Relaxed structures: CdBr2 on MoS2

In the stack, the two sheets are strained by up to about 3% to share a cell.

The stack (Br24Cd12Mo19S38), relaxed in r2SCAN+rVV10:
93
Lattice="13.8185 0 0 6.9093 11.9672 0 0 0 23.7179" pbc="T T F"
S 12 0.211 6.996
S 6.545 0.84 6.999
S 1.093 1.47 6.997
S 9.454 2.1 6.998
S 4.001 2.729 6.999
S 12.364 3.36 6.997
S 6.909 3.989 7.002
S 15.274 4.619 6.999
S 9.818 5.249 7
S 4.364 5.878 7
S 12.727 6.509 7.001
S 7.273 7.138 6.999
S 15.637 7.767 7
S 10.182 8.397 7
S 18.546 9.027 6.997
S 13.092 9.659 7.001
S 7.636 10.286 6.997
S 16 10.918 6.998
S 10.547 11.548 6.999
Mo 0 0 8.55
Mo 8.364 0.631 8.555
Mo 2.91 1.259 8.556
Mo 11.274 1.89 8.551
Mo 5.819 2.519 8.559
Mo 14.183 3.149 8.554
Mo 8.728 3.779 8.557
Mo 3.273 4.409 8.558
Mo 11.637 5.038 8.557
Mo 6.182 5.669 8.558
Mo 14.546 6.298 8.558
Mo 9.091 6.928 8.558
Mo 17.455 7.559 8.557
Mo 12 8.188 8.559
Mo 6.545 8.818 8.553
Mo 14.91 9.448 8.557
Mo 9.454 10.077 8.556
Mo 17.818 10.708 8.551
Mo 12.364 11.338 8.558
S 12.002 0.211 10.101
S 6.547 0.84 10.116
S 1.089 1.466 10.106
S 9.459 2.099 10.11
S 3.999 2.728 10.116
S 12.367 3.355 10.109
S 6.91 3.989 10.118
S 15.274 4.617 10.115
S 9.82 5.248 10.116
S 4.363 5.88 10.116
S 12.728 6.507 10.118
S 7.271 7.141 10.114
S 15.638 7.77 10.116
S 10.18 8.398 10.117
S 18.546 9.033 10.108
S 13.092 9.659 10.118
S 7.632 10.288 10.106
S 16.003 10.921 10.111
S 10.543 11.546 10.114
Br 4.918 0.17 13.563
Br 11.824 0.17 13.574
Br 1.463 2.169 13.569
Br 8.367 2.165 13.565
Br 4.916 4.159 13.561
Br 11.822 4.163 13.566
Br 8.371 6.153 13.563
Br 15.279 6.154 13.562
Br 4.917 8.144 13.567
Br 11.826 8.148 13.561
Br 8.376 10.142 13.569
Br 15.277 10.139 13.565
Cd 0.31 0.17 15.143
Cd 7.217 0.17 15.141
Cd 3.764 2.165 15.141
Cd 10.672 2.165 15.142
Cd 7.218 4.159 15.14
Cd 14.128 4.16 15.141
Cd 3.764 6.153 15.141
Cd 10.673 6.153 15.14
Cd 7.219 8.147 15.141
Cd 14.127 8.148 15.14
Cd 10.673 10.142 15.14
Cd 17.581 10.142 15.142
Br 2.613 0.17 16.716
Br 9.522 0.17 16.716
Br 6.068 2.165 16.716
Br 12.977 2.165 16.716
Br 2.614 4.16 16.716
Br 9.522 4.159 16.716
Br 6.068 6.153 16.716
Br 12.978 6.154 16.716
Br 9.523 8.148 16.716
Br 16.432 8.148 16.716
Br 6.068 10.142 16.716
Br 12.977 10.143 16.716
